Relaxed structures: LaAl0.25In0.75O3/CaZr0.25Ti0.75O3 on K0.5Ag0.5NbO3(001)

Each layer is strained to the substrate's lattice, and an alloy is one ordered cell. In a superlattice, the layers' middles were held while the interfaces relaxed.

Bulk LaAl0.25In0.75O3, strained in its (001) plane, started from a⁻a⁻c⁻ tilts (LaAl0.25In0.75O3), relaxed in r2SCAN:
{"group": "P-1", "cell": {"a": 5.603, "b": 5.603, "c": 8.33, "alpha": 90.09, "beta": 90.38, "gamma": 90.0}, "sites": [["Al", "1h", 0.5, 0.5, 0.5], ["In", "1a", 0, 0, 0], ["In", "1b", 0, 0, 0.5], ["In", "1e", 0.5, 0.5, 0], ["La", "2i", 0.0117, 0.4633, 0.2601], ["La", "2i", 0.4885, 0.9585, 0.2605], ["O", "2i", 0.0939, 0.974, 0.7474], ["O", "2i", 0.1956, 0.6945, 0.0617], ["O", "2i", 0.2308, 0.6995, 0.4539], ["O", "2i", 0.3032, 0.2274, 0.4526], ["O", "2i", 0.307, 0.1953, 0.0589], ["O", "2i", 0.4067, 0.475, 0.7315]]}

Bulk CaZr0.25Ti0.75O3, strained in its (001) plane, started from a⁻a⁻c⁻ tilts (CaZr0.25Ti0.75O3), relaxed in r2SCAN:
{"group": "P-1", "cell": {"a": 5.603, "b": 5.603, "c": 7.631, "alpha": 90.05, "beta": 90.33, "gamma": 90.0}, "sites": [["Ca", "2i", 0.0444, 0.5076, 0.2569], ["Ca", "2i", 0.4618, 0.0082, 0.741], ["O", "2i", 0.0273, 0.9098, 0.74], ["O", "2i", 0.2118, 0.304, 0.9551], ["O", "2i", 0.2188, 0.2809, 0.5424], ["O", "2i", 0.2825, 0.781, 0.4552], ["O", "2i", 0.3025, 0.7861, 0.047], ["O", "2i", 0.478, 0.4166, 0.2522], ["Ti", "1b", 0, 0, 0.5], ["Ti", "1e", 0.5, 0.5, 0], ["Ti", "1h", 0.5, 0.5, 0.5], ["Zr", "1a", 0, 0, 0]]}

A superlattice of the two layers (3 Al, 11 Ca, 10 In, 13 La, 72 O, 8 Ti and 3 Zr atoms), relaxed in r2SCAN:
120
Lattice="5.603 0 0 0 5.603 0 0.1606 0.079 48.0608" pbc="T T T"
O 3.821 0.917 0.266
O 4.648 3.748 0.28
O 0.528 0.224 1.959
Ca 5.576 2.554 2.046
O 2.274 3.031 2.008
Ca 2.839 5.334 2.034
O 3.958 1.281 3.472
O 4.457 4.073 3.471
Ti 2.763 2.693 3.806
Ti 0.04 5.491 3.812
O 1.224 1.677 4.174
O 1.568 4.494 4.175
O 5.089 5.541 5.644
Ca 2.766 0.275 5.723
O 3.268 2.734 5.728
Ca 5.615 3.022 5.702
O 1.192 1.737 7.272
O 1.697 4.458 7.288
Zr 5.596 0.044 7.631
Ti 2.795 2.845 7.631
O 3.893 1.233 7.973
O 4.398 3.954 7.99
O 0.497 0.208 9.615
Ca 5.549 2.643 9.607
O 2.326 2.98 9.555
Ca 2.836 5.41 9.591
O 4.02 1.291 11.122
O 4.367 4.085 11.105
Ti 5.593 0.066 11.446
Ti 2.792 2.867 11.446
O 1.217 1.65 11.788
O 1.564 4.444 11.77
Ca 2.747 0.325 13.301
O 3.257 2.755 13.337
Ca 5.637 3.092 13.285
O 5.086 5.526 13.277
O 1.181 1.788 14.912
O 1.701 4.513 14.929
Zr 5.595 0.09 15.264
Ti 2.797 2.889 15.266
O 3.894 1.277 15.592
O 4.397 3.998 15.609
Ca 5.592 2.719 17.193
O 2.328 2.998 17.169
Ca 2.815 5.472 17.164
O 0.491 0.22 17.253
O 4.004 1.265 18.747
O 4.349 4.092 18.691
Ti 5.548 0.243 19.102
Ti 2.863 3.044 19.078
O 1.143 1.669 19.447
O 1.624 4.464 19.404
O 3.33 2.799 20.911
O 5.105 5.498 20.921
Ca 0.077 3.186 20.983
La 2.713 0.378 21.058
O 1.062 1.847 22.542
O 1.724 4.654 22.68
In 5.587 0.129 23.067
In 2.764 2.923 23.125
O 3.826 1.174 23.489
O 4.47 4.036 23.634
O 0.515 0.284 25.178
La 5.542 2.726 25.24
La 2.863 5.486 25.244
O 2.283 3.046 25.329
O 3.92 1.393 26.841
O 4.325 4.036 26.859
In 5.619 0.119 27.238
Al 2.822 2.914 27.245
O 1.317 1.795 27.631
O 1.718 4.443 27.628
La 2.77 0.342 29.23
O 3.357 2.773 29.165
La 0.099 3.119 29.235
O 5.11 5.568 29.298
O 1.143 1.817 30.884
O 1.768 4.614 30.908
In 5.654 0.105 31.398
In 2.852 2.906 31.398
O 3.937 1.198 31.889
O 4.561 3.995 31.913
O 0.59 0.247 33.503
La 5.602 2.697 33.565
O 2.344 3.043 33.636
La 2.93 5.472 33.569
O 3.98 1.373 35.169
O 4.385 4.018 35.18
In 5.681 0.098 35.564
Al 2.88 2.9 35.564
O 1.374 1.781 35.948
O 1.78 4.427 35.959
O 3.415 2.757 37.492
La 2.829 0.328 37.559
La 0.157 3.102 37.563
O 5.169 5.553 37.625
O 1.195 1.8 39.214
O 1.83 4.596 39.237
In 5.71 0.081 39.719
In 2.91 2.883 39.719
O 3.989 1.168 40.204
O 4.623 3.965 40.228
O 0.648 0.211 41.812
La 5.664 2.663 41.878
O 2.407 3.003 41.946
La 2.985 5.441 41.879
O 4.05 1.334 43.478
O 4.436 3.985 43.495
Al 2.935 2.855 43.868
In 5.739 5.653 43.869
O 1.441 1.717 44.237
O 1.817 4.367 44.257
O 3.462 2.717 45.771
La 2.887 0.274 45.852
La 0.211 3.033 45.853
O 5.25 5.524 45.954
O 1.281 1.653 47.453
O 1.806 4.504 47.472
In 2.984 2.831 47.988
Zr 5.743 5.622 48.043
